Relaxed structures: Fd-3m Fe3O4(111) on P63/mmc Ti(0001)

1 cell of Fe3O4(111) on 4 of Ti(0001), with [01-1] along [11-20]; the film is strained by −0.5% and −0.5% in the plane and +0.6% along its normal. The learned potential PET-MAD placed the film on the substrate, for up to three pairs of terminations. DFT then relaxed up to 6 Å on each side of the interface, with the rest of the substrate held and the rest of the film rigid, and the same atoms of each slab alone.

The strained slab of Fd-3m Fe3O4(111) alone (18 Fe and 24 O atoms), relaxed in r2SCAN+rVV10:
42
Lattice="5.86 0 0 -2.93 5.0749 0 0 0 28" pbc="T T F"
Fe 1.474 4.198 7.3
Fe 4.403 2.506 7.767
O 4.401 0.751 8.199
O 0.063 3.386 8.199
O 2.883 3.384 8.199
O 1.476 0.814 8.463
Fe 1.474 2.476 9.451
Fe -2.894 5.06 9.454
Fe -0.017 5.059 9.454
O 1.475 4.197 10.552
O 0.053 1.636 10.683
O 2.891 1.633 10.684
O -1.455 4.251 10.684
Fe 4.401 2.506 11.299
Fe 1.469 0.815 11.832
Fe 1.474 4.197 12.445
O 0.064 0 13.116
O 2.883 0 13.116
O 1.474 2.442 13.116
O 4.404 2.506 13.162
Fe 0.009 1.66 14.302
Fe 2.939 1.66 14.302
Fe -1.456 4.197 14.302
O 1.474 0.814 15.443
O 4.404 0.878 15.489
O -0.047 3.32 15.489
O 2.994 3.32 15.489
Fe 1.474 4.197 16.116
Fe 4.404 2.506 16.721
Fe 1.474 0.814 17.325
O -0.047 1.692 17.953
O 2.994 1.692 17.953
O -1.456 4.133 17.953
O 1.474 4.197 17.998
Fe 4.404 0.814 19.139
Fe 0.009 3.352 19.139
Fe 2.939 3.352 19.139
O 4.404 2.506 20.28
O 1.474 2.57 20.325
O 0.064 5.011 20.325
O 2.883 5.011 20.325
Fe 1.474 0.814 20.953

The strained slab of Fd-3m Fe3O4(111) alone (18 Fe and 24 O atoms), relaxed in r2SCAN+rVV10:
42
Lattice="5.86 0 0 -2.93 5.0749 0 0 0 28" pbc="T T F"
Fe 0.008 3.352 7.379
O 2.939 0.03 7.775
O 1.526 2.473 7.774
O 4.351 2.473 7.774
O 2.938 5.047 7.869
Fe 1.49 0.824 8.742
Fe 4.386 0.824 8.745
Fe 2.938 3.332 8.74
O 2.938 1.661 9.982
O 0.009 1.572 10.091
O -1.53 4.239 10.092
O 1.549 4.24 10.091
Fe 0.01 3.35 10.657
Fe 2.941 5.04 11.248
Fe 2.938 1.66 11.836
O 1.417 0.782 12.511
O 4.458 0.782 12.511
O 2.938 3.416 12.511
O 0.008 3.352 12.557
Fe 0.008 1.66 13.698
Fe -1.457 4.197 13.698
Fe 1.473 4.197 13.698
O 2.938 5.043 14.838
O -1.402 2.538 14.884
O 1.417 2.538 14.884
O 0.008 4.979 14.884
Fe 2.938 1.66 15.511
Fe 0.008 3.352 16.116
Fe 2.938 5.043 16.721
O 0.008 1.724 17.348
O -1.402 4.165 17.348
O 1.417 4.165 17.348
O 2.938 1.66 17.394
Fe 1.473 2.506 18.534
Fe 4.403 2.506 18.534
Fe 0.008 5.043 18.534
O 1.528 0.846 19.721
O 4.347 0.846 19.721
O 2.938 3.288 19.721
O 0.008 3.352 19.675
Fe 2.938 5.043 20.348
Fe 2.938 1.66 20.953
